Relaxed point defects in ZrNbFO4 (Cc)

Each is one defect in a periodic cell, named by the atoms that it adds and removes. Nearby atoms may have rearranged, and its site needn't be the most stable one. Unless it was free, the lattice is the bulk crystal's, which may come from another functional.

Zr in place of one Nb atom (F20Nb19O80Zr21, charge -1), loosely relaxed in r2SCAN:
140
Lattice="-2.9121 4.9266 11.0842 13.2751 0 -0.2761 -3.7254 7.3899 -10.9462" pbc="T T T"
O -1.082 6.997 -10.283
F 9.156 7.832 -9.817
O 6.354 7.061 -9.08
O 3.666 7.785 -8.689
O 0.784 7.16 -8.124
O 4.827 5.324 -7.643
O -1.804 7.805 -7.518
Nb 6.46 6.107 -7.018
F 8.412 6.944 -7.024
Nb -0.161 8.568 -6.897
Zr 3.724 8.567 -6.928
Zr -2.933 6.067 -6.765
O 5.626 7.697 -6.316
O -1 5.262 -6.176
O 9.599 4.546 -6.05
O 2.96 7.025 -5.927
O -3.657 9.448 -5.773
O 6.698 5.153 -5.48
O 0.061 7.634 -5.351
O 4.098 4.535 -4.877
O 4.091 9.465 -4.858
O -2.527 7.003 -4.737
F 7.676 2.914 -4.253
Nb 5.727 3.756 -4.252
Zr 9.594 3.815 -4.27
Nb 5.771 8.752 -4.26
F 7.688 7.775 -4.182
F 1.063 5.414 -4.118
Nb -0.891 6.22 -4.115
Zr 3.01 6.321 -4.15
F 1.033 10.298 -4.108
Zr -3.699 8.714 -3.995
O 4.915 7.073 -3.536
O -1.738 4.625 -3.41
O -1.746 9.534 -3.405
O 8.864 5.331 -3.271
O 2.235 2.867 -3.148
O 2.217 7.815 -3.137
O -4.393 10.254 -2.995
O 5.968 4.688 -2.707
O 5.961 9.625 -2.657
O -0.671 2.254 -2.588
O -0.668 7.17 -2.574
O 10.004 2.871 -2.242
O 3.366 5.339 -2.107
O 3.357 10.257 -2.081
O -3.269 7.787 -1.962
Zr 8.874 1.13 -1.494
Nb 4.999 1.181 -1.487
F 6.946 2.012 -1.498
Zr 8.875 6.024 -1.476
Nb 5 6.127 -1.508
F 6.961 6.934 -1.461
Nb 5 11.018 -1.47
Nb -1.626 3.628 -1.351
Zr 2.237 3.609 -1.376
F 0.316 4.494 -1.356
Zr 2.227 8.519 -1.355
F 0.305 9.413 -1.35
Nb -1.643 8.566 -1.348
Zr -4.407 10.982 -1.218
O 4.171 2.789 -0.782
O 4.166 7.719 -0.766
O -2.448 5.248 -0.629
O -2.469 10.177 -0.632
O 8.158 4.503 -0.487
O 8.14 9.454 -0.498
O 1.51 2.075 -0.383
O 1.495 6.987 -0.364
O 1.496 11.915 -0.369
O 5.231 5.165 0.037
O 5.234 0.236 0.055
O 5.233 10.095 0.089
O -1.387 2.69 0.191
O -1.392 7.63 0.196
O 9.29 2.06 0.528
O 9.287 6.998 0.532
O 2.641 4.534 0.659
O 2.634 9.45 0.679
Nb 10.921 1.273 1.143
F 6.218 2.917 1.268
Nb 4.284 3.769 1.274
Zr 8.155 3.788 1.323
F 6.221 7.841 1.294
Nb 4.273 8.682 1.296
Zr 8.143 8.722 1.281
Zr 1.518 1.352 1.396
F -0.406 5.383 1.43
Nb -2.353 6.219 1.425
Zr 1.518 6.267 1.417
F -0.419 10.297 1.418
Nb -2.361 11.139 1.42
Zr 1.506 11.196 1.416
O 10.101 4.619 1.856
O 3.454 2.157 1.986
O 3.448 7.071 2.006
O -3.194 9.54 2.134
O 7.417 5.346 2.263
O 7.42 10.262 2.264
O 0.79 2.88 2.387
O 0.773 7.794 2.404
O 11.21 2.187 2.677
O 4.514 4.704 2.823
O 4.512 9.618 2.841
O -2.13 7.166 2.973
O 8.528 2.852 3.269
O 8.552 7.8 3.312
O 1.931 5.328 3.441
Zr 10.268 3.647 3.931
F 5.498 2.024 4.028
Zr 7.45 6.024 4.068
Nb 3.565 6.106 4.068
F 5.505 6.938 4.064
Zr 0.822 3.58 4.178
F -1.051 4.523 4.207
Zr 0.784 8.526 4.182
Nb -3.086 8.57 4.205
F -1.14 9.413 4.179
O 9.318 5.294 4.711
O 2.744 2.787 4.775
O 2.719 7.708 4.772
O 6.636 4.522 5.047
O 0.047 7.001 5.176
O 10.481 2.605 5.569
O 3.777 5.159 5.61
O -2.856 7.652 5.758
O 7.797 7.006 6.097
O 1.189 4.528 6.21
Nb 9.432 6.206 6.678
Nb 2.815 3.744 6.839
Zr 6.682 3.796 6.823
Zr 0.047 6.262 6.948
F -1.877 5.379 6.971
O 8.612 4.614 7.427
O 1.986 7.069 7.539
O 5.944 5.327 7.812
O 3.047 4.693 8.378
O 0.452 5.328 8.98
F -2.601 4.487 9.75
O 7.896 5.248 10.17

O in place of one F atom (F19Nb20O81Zr20, charge -1), loosely relaxed in r2SCAN:
140
Lattice="-2.9121 4.9266 11.0842 13.2751 0 -0.2761 -3.7254 7.3899 -10.9462" pbc="T T T"
O -1.087 6.985 -10.281
O 9.088 7.868 -9.794
O 6.328 7.064 -9.044
O 3.651 7.796 -8.669
O 0.774 7.146 -8.112
O 4.807 5.316 -7.635
O -1.827 7.779 -7.51
Nb 6.439 6.1 -7.02
F 8.388 6.931 -6.996
Zr 3.677 8.518 -6.889
Nb -0.196 8.566 -6.905
Zr -2.963 6.046 -6.782
O 5.613 7.701 -6.297
O -1.019 5.237 -6.189
O 9.591 4.517 -6.06
O 2.95 6.981 -5.901
O -3.68 9.447 -5.778
O 6.685 5.147 -5.479
O 0.047 7.616 -5.362
O 4.09 4.516 -4.874
O 4.088 9.452 -4.857
O -2.549 6.987 -4.748
F 7.673 2.903 -4.261
Nb 5.728 3.746 -4.254
Zr 9.6 3.786 -4.282
F 7.671 7.83 -4.246
Nb 5.719 8.674 -4.243
F 1.037 5.371 -4.125
Nb -0.912 6.213 -4.133
Zr 2.963 6.256 -4.122
F 1.04 10.301 -4.105
Zr -3.681 8.719 -4.002
O 4.893 7.063 -3.536
O -1.742 4.609 -3.431
O -1.743 9.527 -3.408
O 8.865 5.319 -3.294
O 2.231 2.863 -3.137
O 2.221 7.784 -3.133
O -4.405 10.252 -3.008
O 5.962 4.688 -2.71
O 5.969 9.61 -2.701
O -0.673 2.231 -2.586
O -0.68 7.154 -2.586
O 10.009 2.865 -2.262
O 3.367 5.317 -2.097
O 3.378 10.242 -2.094
O -3.274 7.784 -1.969
Nb 5.007 1.166 -1.48
F 6.949 2.002 -1.488
Zr 8.872 6.032 -1.507
Nb 5 6.087 -1.47
F 6.949 6.931 -1.486
Nb 5.013 11.022 -1.469
Zr 8.897 1.14 -1.435
Nb -1.635 3.637 -1.353
F 0.315 4.481 -1.364
Zr 2.24 8.514 -1.355
F 0.311 9.394 -1.356
Zr 2.229 3.569 -1.342
Nb -1.636 8.553 -1.349
Zr -4.396 10.971 -1.225
O 4.177 2.768 -0.764
O 4.167 7.699 -0.761
O -2.466 5.256 -0.647
O -2.464 10.163 -0.635
O 8.135 4.509 -0.519
O 8.136 9.443 -0.514
O 1.492 2.05 -0.371
O 1.499 6.984 -0.366
O 1.49 11.897 -0.371
O 5.236 0.222 0.061
O 5.236 5.145 0.064
O 5.242 10.063 0.067
O -1.439 2.734 0.197
O -1.401 7.616 0.194
O 9.306 2.052 0.503
O 9.276 6.978 0.521
O 2.647 4.517 0.668
O 2.638 9.452 0.679
Nb 11.062 1.212 1.199
Zr 8.191 3.712 1.235
F 6.227 2.898 1.278
Nb 4.272 3.715 1.305
F 6.219 7.821 1.291
Nb 4.272 8.676 1.296
Zr 8.145 8.703 1.26
Zr 1.387 1.273 1.406
F -0.411 5.372 1.421
Nb -2.364 6.194 1.42
Zr 1.521 6.248 1.41
F -0.417 10.303 1.43
Nb -2.37 11.136 1.426
Zr 1.509 11.212 1.422
O 10.093 4.597 1.858
O 3.458 2.136 2.016
O 3.448 7.063 2.004
O -3.198 9.523 2.129
O 7.447 5.263 2.25
O 7.412 10.222 2.262
O 0.821 2.893 2.399
O 0.776 7.776 2.4
O 11.171 2.249 2.723
O 4.507 4.685 2.838
O 4.502 9.617 2.842
O -2.131 7.153 2.957
O 8.554 2.841 3.313
O 8.55 7.768 3.291
O 1.919 5.33 3.45
Nb 10.198 3.603 3.92
Zr 7.436 6 4.011
F 5.512 6.919 4.041
F 5.483 2.01 4.059
Nb 3.561 6.092 4.063
Zr 0.779 3.591 4.174
F -1.14 4.489 4.208
Zr 0.777 8.5 4.179
Nb -3.099 8.555 4.189
F -1.147 9.39 4.185
O 9.366 5.229 4.632
O 2.714 2.779 4.777
O 2.718 7.699 4.773
O 6.68 4.508 5.043
O 0.041 6.976 5.173
O 10.419 2.679 5.479
O 3.787 5.151 5.609
O -2.854 7.616 5.732
O 7.824 6.977 6.057
O 1.186 4.527 6.214
Nb 9.452 6.204 6.682
Nb 2.816 3.742 6.83
Zr 6.682 3.825 6.842
F -1.871 5.37 6.969
Zr 0.049 6.262 6.958
O 8.634 4.601 7.412
O 1.987 7.065 7.545
O 5.972 5.342 7.839
O 3.049 4.686 8.373
O 0.458 5.318 8.98
F -2.592 4.466 9.705
O 7.904 5.224 10.175
